Relaxed structures from a DFT study of C6H6 adsorbed on Mo(111)

They can include metastable forms and reference structures, such as a clean host or a free molecule. Learned potentials proposed many of the starting structures, and made any amorphous part.

A slab (C6H6Mo84), relaxed in rev-vdW-DF2 with the first 42 atoms held:
96
Lattice="11.7814 0 0 -5.8907 10.203 0 0 0 25" pbc="T T F"
Mo 9.257 0.486 6
Mo 1.683 1.943 6
Mo 5.891 3.401 6
Mo -1.683 4.859 6
Mo 2.525 6.316 6
Mo 6.732 7.774 6
Mo -0.841 9.231 6
Mo 6.732 0.972 6.909
Mo -0.841 2.429 6.909
Mo 3.366 3.887 6.909
Mo 7.574 5.344 6.909
Mo 0 6.802 6.909
Mo 4.208 8.26 6.909
Mo -3.366 9.717 6.909
Mo 0 0 7.818
Mo 4.208 1.458 7.818
Mo 8.415 2.915 7.818
Mo 0.842 4.373 7.818
Mo 5.049 5.83 7.818
Mo -2.525 7.288 7.818
Mo 1.683 8.745 7.818
Mo 9.257 0.486 8.727
Mo 1.683 1.943 8.727
Mo 5.891 3.401 8.727
Mo -1.683 4.859 8.727
Mo 2.525 6.316 8.727
Mo 6.732 7.774 8.727
Mo -0.841 9.231 8.727
Mo 6.732 0.972 9.636
Mo -0.841 2.429 9.636
Mo 3.366 3.887 9.636
Mo 7.574 5.344 9.636
Mo 0 6.802 9.636
Mo 4.208 8.26 9.636
Mo -3.366 9.717 9.636
Mo 0 0 10.545
Mo 4.208 1.458 10.545
Mo 8.415 2.915 10.545
Mo 0.842 4.373 10.545
Mo 5.049 5.83 10.545
Mo -2.525 7.288 10.545
Mo 1.683 8.745 10.545
Mo 9.26 0.485 11.464
Mo 1.683 1.94 11.468
Mo 5.887 3.4 11.465
Mo -1.684 4.861 11.465
Mo 2.524 6.315 11.455
Mo 6.735 7.774 11.466
Mo -0.844 9.234 11.468
Mo 6.727 0.967 12.392
Mo -0.84 2.422 12.392
Mo 3.364 3.884 12.403
Mo 7.576 5.343 12.392
Mo 0 6.798 12.403
Mo 4.207 8.253 12.402
Mo -3.367 9.711 12.389
Mo 4.193 1.477 13.31
Mo 8.41 2.912 13.293
Mo 0.838 4.37 13.276
Mo 5.045 5.826 13.275
Mo -2.507 7.283 13.31
Mo 1.681 8.746 13.274
Mo 5.874 10.184 13.309
Mo 2.518 6.313 14.169
Mo 9.237 0.469 14.251
Mo 1.665 1.944 14.264
Mo 5.881 3.417 14.255
Mo -1.673 4.851 14.254
Mo 6.729 7.762 14.259
Mo -0.841 9.236 14.264
Mo 6.714 0.995 15.017
Mo -0.866 2.408 15.015
Mo 7.592 5.337 15.015
Mo -3.372 9.711 15.014
Mo 3.353 3.907 15.124
Mo 0.016 6.794 15.118
Mo 4.19 8.236 15.119
Mo 8.41 2.905 15.744
Mo 0.023 0.018 15.756
Mo 4.2 1.419 15.758
Mo 0.826 4.353 15.77
Mo 5.061 5.833 15.769
Mo -2.563 7.299 15.759
Mo 1.665 8.756 15.766
C 2.244 4.885 17.54
C 3.627 5.368 17.54
C 1.146 5.83 17.544
C 3.897 6.793 17.539
C 1.419 7.269 17.549
C 2.785 7.747 17.544
H 2.079 3.946 18.087
H 4.34 4.737 18.088
H 0.241 5.527 18.089
H 4.79 7.118 18.09
H 0.686 7.882 18.091
H 2.976 8.685 18.084

A slab (C6H6Mo84), relaxed in rev-vdW-DF2 with the first 42 atoms held:
96
Lattice="11.7814 0 0 -5.8907 10.203 0 0 0 25" pbc="T T F"
Mo 9.257 0.486 6
Mo 1.683 1.943 6
Mo 5.891 3.401 6
Mo -1.683 4.859 6
Mo 2.525 6.316 6
Mo 6.732 7.774 6
Mo -0.841 9.231 6
Mo 6.732 0.972 6.909
Mo -0.841 2.429 6.909
Mo 3.366 3.887 6.909
Mo 7.574 5.344 6.909
Mo 0 6.802 6.909
Mo 4.208 8.26 6.909
Mo -3.366 9.717 6.909
Mo 0 0 7.818
Mo 4.208 1.458 7.818
Mo 8.415 2.915 7.818
Mo 0.842 4.373 7.818
Mo 5.049 5.83 7.818
Mo -2.525 7.288 7.818
Mo 1.683 8.745 7.818
Mo 9.257 0.486 8.727
Mo 1.683 1.943 8.727
Mo 5.891 3.401 8.727
Mo -1.683 4.859 8.727
Mo 2.525 6.316 8.727
Mo 6.732 7.774 8.727
Mo -0.841 9.231 8.727
Mo 6.732 0.972 9.636
Mo -0.841 2.429 9.636
Mo 3.366 3.887 9.636
Mo 7.574 5.344 9.636
Mo 0 6.802 9.636
Mo 4.208 8.26 9.636
Mo -3.366 9.717 9.636
Mo 0 0 10.545
Mo 4.208 1.458 10.545
Mo 8.415 2.915 10.545
Mo 0.842 4.373 10.545
Mo 5.049 5.83 10.545
Mo -2.525 7.288 10.545
Mo 1.683 8.745 10.545
Mo 9.256 0.485 11.464
Mo 1.686 1.945 11.463
Mo 5.889 3.408 11.473
Mo -1.685 4.86 11.463
Mo 2.529 6.315 11.472
Mo 6.73 7.769 11.472
Mo -0.841 9.232 11.463
Mo 6.728 0.971 12.395
Mo -0.842 2.426 12.388
Mo 3.369 3.886 12.409
Mo 7.569 5.342 12.406
Mo 0.003 6.801 12.393
Mo 4.206 8.249 12.407
Mo -3.368 9.71 12.393
Mo 4.2 1.463 13.288
Mo 8.408 2.927 13.289
Mo 0.85 4.368 13.292
Mo 5.045 5.828 13.32
Mo -2.53 7.283 13.288
Mo 1.686 8.745 13.289
Mo 5.876 10.193 13.289
Mo 9.239 0.501 14.262
Mo 1.667 1.925 14.263
Mo 5.877 3.427 14.259
Mo -1.667 4.862 14.265
Mo 2.549 6.308 14.257
Mo 6.709 7.747 14.252
Mo -0.846 9.231 14.287
Mo 6.725 0.992 15.015
Mo -0.848 2.426 15.012
Mo 3.352 3.872 15.05
Mo 7.584 5.342 15.041
Mo 0.017 6.792 15.014
Mo 4.197 8.27 15.044
Mo -3.392 9.703 15.011
Mo 11.768 0.019 15.73
Mo 4.196 1.418 15.728
Mo 8.431 2.907 15.732
Mo 0.814 4.358 15.736
Mo -2.499 7.306 15.73
Mo 1.64 8.764 15.73
Mo 5.041 5.832 16.042
C 6.443 6.059 17.948
C 5.548 7.156 17.949
H 4.147 3.487 17.992
H 6.623 3.884 17.958
C 4.54 4.506 17.951
C 5.937 4.733 17.95
H 2.566 5.438 17.959
C 3.644 5.608 17.951
H 7.522 6.228 17.988
C 4.147 6.931 17.952
H 3.461 7.781 17.993
H 5.941 8.175 17.957

A slab (C6H6Mo84), relaxed in rev-vdW-DF2 with the first 42 atoms held:
96
Lattice="11.7814 0 0 -5.8907 10.203 0 0 0 25" pbc="T T F"
Mo 9.257 0.486 6
Mo 1.683 1.943 6
Mo 5.891 3.401 6
Mo -1.683 4.859 6
Mo 2.525 6.316 6
Mo 6.732 7.774 6
Mo -0.841 9.231 6
Mo 6.732 0.972 6.909
Mo -0.841 2.429 6.909
Mo 3.366 3.887 6.909
Mo 7.574 5.344 6.909
Mo 0 6.802 6.909
Mo 4.208 8.26 6.909
Mo -3.366 9.717 6.909
Mo 0 0 7.818
Mo 4.208 1.458 7.818
Mo 8.415 2.915 7.818
Mo 0.842 4.373 7.818
Mo 5.049 5.83 7.818
Mo -2.525 7.288 7.818
Mo 1.683 8.745 7.818
Mo 9.257 0.486 8.727
Mo 1.683 1.943 8.727
Mo 5.891 3.401 8.727
Mo -1.683 4.859 8.727
Mo 2.525 6.316 8.727
Mo 6.732 7.774 8.727
Mo -0.841 9.231 8.727
Mo 6.732 0.972 9.636
Mo -0.841 2.429 9.636
Mo 3.366 3.887 9.636
Mo 7.574 5.344 9.636
Mo 0 6.802 9.636
Mo 4.208 8.26 9.636
Mo -3.366 9.717 9.636
Mo 0 0 10.545
Mo 4.208 1.458 10.545
Mo 8.415 2.915 10.545
Mo 0.842 4.373 10.545
Mo 5.049 5.83 10.545
Mo -2.525 7.288 10.545
Mo 1.683 8.745 10.545
Mo 9.258 0.484 11.466
Mo 1.685 1.944 11.466
Mo 5.891 3.401 11.464
Mo -1.684 4.861 11.47
Mo 2.522 6.318 11.472
Mo 6.731 7.775 11.458
Mo -0.844 9.228 11.47
Mo 6.734 0.961 12.392
Mo -0.834 2.432 12.395
Mo 3.361 3.883 12.389
Mo 7.573 5.344 12.387
Mo 0.007 6.795 12.376
Mo 4.197 8.255 12.384
Mo -3.367 9.708 12.387
Mo 11.777 0.003 13.287
Mo 4.205 1.462 13.295
Mo 8.41 2.907 13.293
Mo 0.828 4.403 13.292
Mo 5.047 5.828 13.289
Mo -2.509 7.282 13.305
Mo 1.66 8.717 13.299
Mo -1.687 4.855 14.232
Mo 2.529 6.304 14.235
Mo 6.716 7.779 14.248
Mo -0.848 9.224 14.233
Mo 9.248 0.479 14.255
Mo 1.676 1.949 14.266
Mo 5.889 3.398 14.269
Mo 6.726 0.947 15.022
Mo -0.84 2.443 15.022
Mo 3.363 3.893 15.026
Mo 7.576 5.35 15.022
Mo 4.191 8.251 15.012
Mo -3.373 9.701 15.02
Mo -0.044 6.806 15.15
Mo 4.197 1.454 15.737
Mo 8.398 2.89 15.737
Mo 5.063 5.84 15.741
Mo 5.88 10.202 15.737
Mo 0.915 4.321 15.839
Mo -2.663 7.31 15.809
Mo 1.751 8.758 15.832
C -0.74 6.89 17.282
C -0.311 5.521 17.514
C 0.275 7.924 17.457
H -1.103 4.776 17.634
H -0.107 8.945 17.59
H -1.765 7.151 17.7
C 1.005 5.226 18.015
C 1.584 7.602 17.975
C 1.941 6.265 18.211
H 2.212 8.394 18.401
H 1.202 4.245 18.466
H 2.921 6.031 18.635

A slab (C6H6Mo84), relaxed in rev-vdW-DF2 with the first 42 atoms held:
96
Lattice="11.7814 0 0 -5.8907 10.203 0 0 0 25" pbc="T T F"
Mo 9.257 0.486 6
Mo 1.683 1.943 6
Mo 5.891 3.401 6
Mo -1.683 4.859 6
Mo 2.525 6.316 6
Mo 6.732 7.774 6
Mo -0.841 9.231 6
Mo 6.732 0.972 6.909
Mo -0.841 2.429 6.909
Mo 3.366 3.887 6.909
Mo 7.574 5.344 6.909
Mo 0 6.802 6.909
Mo 4.208 8.26 6.909
Mo -3.366 9.717 6.909
Mo 0 0 7.818
Mo 4.208 1.458 7.818
Mo 8.415 2.915 7.818
Mo 0.842 4.373 7.818
Mo 5.049 5.83 7.818
Mo -2.525 7.288 7.818
Mo 1.683 8.745 7.818
Mo 9.257 0.486 8.727
Mo 1.683 1.943 8.727
Mo 5.891 3.401 8.727
Mo -1.683 4.859 8.727
Mo 2.525 6.316 8.727
Mo 6.732 7.774 8.727
Mo -0.841 9.231 8.727
Mo 6.732 0.972 9.636
Mo -0.841 2.429 9.636
Mo 3.366 3.887 9.636
Mo 7.574 5.344 9.636
Mo 0 6.802 9.636
Mo 4.208 8.26 9.636
Mo -3.366 9.717 9.636
Mo 0 0 10.545
Mo 4.208 1.458 10.545
Mo 8.415 2.915 10.545
Mo 0.842 4.373 10.545
Mo 5.049 5.83 10.545
Mo -2.525 7.288 10.545
Mo 1.683 8.745 10.545
Mo 9.254 0.488 11.467
Mo 1.686 1.943 11.464
Mo 5.89 3.397 11.467
Mo -1.687 4.857 11.464
Mo 2.524 6.319 11.464
Mo 6.731 7.773 11.455
Mo -0.839 9.232 11.465
Mo 6.731 0.966 12.389
Mo -0.847 2.425 12.39
Mo 3.367 3.879 12.392
Mo 7.571 5.341 12.403
Mo 0.002 6.801 12.391
Mo 4.207 8.256 12.403
Mo -3.367 9.711 12.401
Mo 11.779 0.002 13.273
Mo 4.191 1.438 13.308
Mo 8.4 2.935 13.309
Mo 0.835 4.37 13.292
Mo 5.045 5.827 13.274
Mo -2.529 7.284 13.275
Mo 1.701 8.741 13.309
Mo 1.663 1.928 14.249
Mo 6.724 7.771 14.168
Mo 9.256 0.491 14.264
Mo 5.872 3.401 14.263
Mo -1.693 4.875 14.254
Mo 2.534 6.309 14.253
Mo -0.845 9.22 14.258
Mo 6.726 0.965 15.013
Mo -0.861 2.454 15.015
Mo 3.339 3.864 15.014
Mo 0.019 6.795 15.014
Mo 7.558 5.364 15.123
Mo 4.225 8.252 15.121
Mo -3.386 9.694 15.118
Mo 0.836 4.364 15.744
Mo 11.761 0.015 15.762
Mo 4.23 1.476 15.755
Mo 8.406 2.877 15.757
Mo 5.031 5.808 15.767
Mo -2.514 7.29 15.765
Mo 1.644 8.757 15.759
C 6.451 6.34 17.529
C 7.832 6.827 17.529
C 5.35 7.284 17.532
C -3.683 8.253 17.528
C 5.618 8.722 17.535
C -4.797 9.205 17.53
H 6.288 5.402 18.078
H -3.235 6.2 18.08
H 4.448 6.978 18.08
H -2.792 8.581 18.081
H 4.886 9.333 18.08
H -4.61 10.14 18.076

A slab (C6H6Mo84), relaxed in rev-vdW-DF2 with the first 42 atoms held:
96
Lattice="11.7814 0 0 -5.8907 10.203 0 0 0 25" pbc="T T F"
Mo 9.257 0.486 6
Mo 1.683 1.943 6
Mo 5.891 3.401 6
Mo -1.683 4.859 6
Mo 2.525 6.316 6
Mo 6.732 7.774 6
Mo -0.841 9.231 6
Mo 6.732 0.972 6.909
Mo -0.841 2.429 6.909
Mo 3.366 3.887 6.909
Mo 7.574 5.344 6.909
Mo 0 6.802 6.909
Mo 4.208 8.26 6.909
Mo -3.366 9.717 6.909
Mo 0 0 7.818
Mo 4.208 1.458 7.818
Mo 8.415 2.915 7.818
Mo 0.842 4.373 7.818
Mo 5.049 5.83 7.818
Mo -2.525 7.288 7.818
Mo 1.683 8.745 7.818
Mo 9.257 0.486 8.727
Mo 1.683 1.943 8.727
Mo 5.891 3.401 8.727
Mo -1.683 4.859 8.727
Mo 2.525 6.316 8.727
Mo 6.732 7.774 8.727
Mo -0.841 9.231 8.727
Mo 6.732 0.972 9.636
Mo -0.841 2.429 9.636
Mo 3.366 3.887 9.636
Mo 7.574 5.344 9.636
Mo 0 6.802 9.636
Mo 4.208 8.26 9.636
Mo -3.366 9.717 9.636
Mo 0 0 10.545
Mo 4.208 1.458 10.545
Mo 8.415 2.915 10.545
Mo 0.842 4.373 10.545
Mo 5.049 5.83 10.545
Mo -2.525 7.288 10.545
Mo 1.683 8.745 10.545
Mo 9.257 0.489 11.461
Mo 1.681 1.942 11.47
Mo 5.891 3.399 11.469
Mo -1.687 4.861 11.463
Mo 2.529 6.317 11.464
Mo 6.736 7.776 11.47
Mo -0.844 9.229 11.469
Mo 6.722 0.972 12.395
Mo -0.844 2.421 12.386
Mo 3.368 3.876 12.396
Mo 7.577 5.347 12.397
Mo -0.003 6.799 12.388
Mo 4.213 8.261 12.39
Mo -3.363 9.713 12.368
Mo 4.174 1.422 13.285
Mo 8.407 2.917 13.292
Mo 0.834 4.379 13.29
Mo 5.044 5.823 13.297
Mo -2.535 7.312 13.305
Mo 1.684 8.745 13.287
Mo -5.87 10.197 13.309
Mo 1.696 1.954 14.219
Mo -0.839 9.255 14.223
Mo 9.247 0.495 14.255
Mo 5.863 3.37 14.273
Mo -1.688 4.858 14.267
Mo 2.526 6.32 14.272
Mo 6.726 7.778 14.264
Mo 6.727 0.969 15.027
Mo -0.839 2.417 15.015
Mo 3.354 3.881 15.029
Mo 7.573 5.354 15.022
Mo -0.011 6.817 15.013
Mo 4.208 8.273 15.025
Mo -3.406 9.711 15.168
Mo 8.416 2.92 15.741
Mo 0.807 4.402 15.736
Mo 5.045 5.821 15.737
Mo 1.704 8.736 15.736
Mo 11.671 0.01 15.8
Mo -2.506 7.248 15.784
Mo 4.257 1.529 15.875
C -4.061 10.081 17.304
C -3.123 8.937 17.434
C 2.367 1.191 17.644
H 1.663 2.024 17.694
H -3.587 7.974 17.735
H -5.086 9.872 17.73
C -1.78 9.191 17.856
H -1.121 8.337 18.048
C 4.606 0.281 18.07
C 3.685 1.386 18.076
H 5.619 0.417 18.45
H 3.985 2.357 18.48
